Relaxed point defects in Nb4N3 (I4/mmm)

Each is one defect in a periodic cell, named by the atoms that it adds and removes. Nearby atoms may have rearranged, and its site needn't be the most stable one. Unless it was free, the lattice is the bulk crystal's, which may come from another functional.

Ge in place of one Nb atom (GeN30Nb39), relaxed in r2SCAN:
70
Lattice="-4.3971 0 8.6096 -8.7942 4.3971 0 -6.5956 -6.5956 -4.3048" pbc="T T T"
Nb -13.213 -0.04 -2.253
N -10.995 -4.394 -2.185
Nb -8.777 -4.423 -2.24
N -6.591 -4.298 -2.212
N -13.102 -2.201 -2.209
N -8.736 -2.223 -2.176
N -11.006 0.015 -2.178
Nb -10.916 -2.185 -2.125
Nb -6.585 -2.127 -2.108
Ge -15.387 -2.198 -0.638
Nb -10.994 -4.401 -0.027
N -8.807 -4.38 -0.009
Nb -6.588 -4.226 -0.036
Nb -13.015 -2.199 -0.042
Nb -8.79 -2.199 -0.011
Nb -4.395 -2.184 -0.022
N -13.164 0.024 -0.017
Nb -10.984 0.006 -0.026
N -8.793 0.014 -0.024
Nb -6.606 0.02 -0.027
N -4.39 0.013 -0.022
Nb -2.15 0.005 0.016
Nb -8.796 2.247 0.011
N -10.999 -4.396 2.143
N -8.79 -2.263 2.146
N -17.591 -2.196 2.128
Nb -15.396 -2.198 2.084
N -13.189 -2.214 2.114
Nb -10.988 -2.179 2.083
Nb -6.586 -2.158 2.072
N -4.384 -2.213 2.123
N -15.392 0.02 2.119
N -10.995 0.033 2.125
N -6.651 0.028 2.131
N -2.286 0.006 2.088
N -8.799 2.098 2.09
Nb -10.97 2.246 2.072
Nb -6.614 2.225 2.058
Nb -13.195 -4.397 2.233
Nb -8.799 -4.43 2.23
Nb -8.809 -0.076 2.19
Nb -13.187 -0.026 2.22
Nb -4.469 -0.008 2.184
Nb -10.986 -4.446 4.319
Nb -17.632 -2.199 4.324
N -15.39 -2.202 4.295
Nb -13.184 -2.196 4.274
N -10.994 -2.21 4.291
Nb -8.799 -2.215 4.296
N -6.605 -2.213 4.284
Nb -15.384 -0.016 4.276
Nb -11.003 -0.003 4.284
Nb -6.601 -0.004 4.292
Nb -2.369 0.001 4.256
Nb -8.799 2.027 4.265
Nb -13.201 2.187 4.28
N -11.016 2.182 4.301
N -6.584 2.177 4.294
Nb -4.395 -0.013 6.349
N -8.793 -2.225 6.441
Nb -13.207 -0.029 6.376
Nb -8.794 -0.023 6.379
N -11.002 0.062 6.435
N -13.191 2.182 6.447
N -8.793 2.187 6.421
Nb -6.597 -2.181 6.498
N -6.588 0.01 6.459
Nb -10.988 2.234 6.541
N -4.395 -0.001 8.559
Nb -8.791 2.204 8.581

Ge in place of one N atom (GeN29Nb40), relaxed in r2SCAN:
70
Lattice="-4.3971 0 8.6096 -8.7942 4.3971 0 -6.5956 -6.5956 -4.3048" pbc="T T T"
Nb -10.989 -4.395 -4.302
Ge -15.386 -2.196 -4.303
N -10.989 -4.399 -2.161
Nb -8.781 -4.406 -2.237
Nb -13.186 -0.006 -2.241
N -6.586 -4.374 -2.134
N -13.173 -2.198 -2.129
Nb -10.977 -2.197 -2.067
N -8.779 -2.215 -2.142
Nb -6.59 -2.181 -2.06
N -10.987 0.005 -2.148
Nb -15.384 -2.198 -1.866
N -13.187 -4.395 0.001
Nb -10.989 -4.385 -0.021
N -8.791 -4.404 0
Nb -6.594 -4.379 0.027
Nb -17.584 -2.197 0.002
Nb -13.185 -2.201 0.027
Nb -8.798 -2.218 0.004
Nb -4.413 -2.224 -0.003
N -8.815 -0.105 0.005
N -13.197 -0.001 -0.009
Nb -11.021 -0.014 0.002
Nb -6.596 -0.018 -0.01
N -4.498 -0.003 0.006
Nb -2.405 -0.005 -0.01
Nb -8.804 1.988 -0.004
N -10.985 -4.375 2.143
Nb -15.372 -2.195 2.057
Nb -10.987 -2.183 2.056
Nb -6.599 -2.191 2.095
N -4.396 -2.2 2.138
N -6.61 0.006 2.132
Nb -10.989 2.213 2.066
Nb -6.604 2.206 2.073
Nb -13.175 -4.397 2.233
Nb -8.792 -4.406 2.236
N -17.562 -2.194 2.159
N -13.171 -2.197 2.176
N -8.794 -2.214 2.153
N -15.383 0.004 2.171
Nb -13.179 -0.002 2.212
N -10.986 0.019 2.156
Nb -4.409 -0.004 2.249
N -2.218 0.002 2.151
N -8.795 2.178 2.164
Nb -8.794 -0.013 2.252
Nb -10.977 -4.182 4.309
Nb -17.374 -2.19 4.319
N -15.282 -2.191 4.3
Nb -13.184 -2.176 4.318
Nb -8.759 -2.18 4.304
N -6.583 -2.193 4.316
N -10.964 -2.089 4.303
Nb -15.367 0.029 4.311
Nb -10.981 0.023 4.305
Nb -6.595 0.006 4.279
Nb -13.186 2.184 4.282
N -10.988 2.21 4.304
Nb -8.791 2.19 4.33
Nb -4.395 0.001 6.175
Nb -13.19 -0.014 6.368
Nb -8.803 -0.001 6.372
N -6.607 0.006 6.436
N -13.194 2.178 6.441
N -8.793 -2.2 6.454
Nb -6.595 -2.187 6.549
N -11.001 0.022 6.451
Nb -10.997 2.215 6.541
N -8.79 2.201 6.47
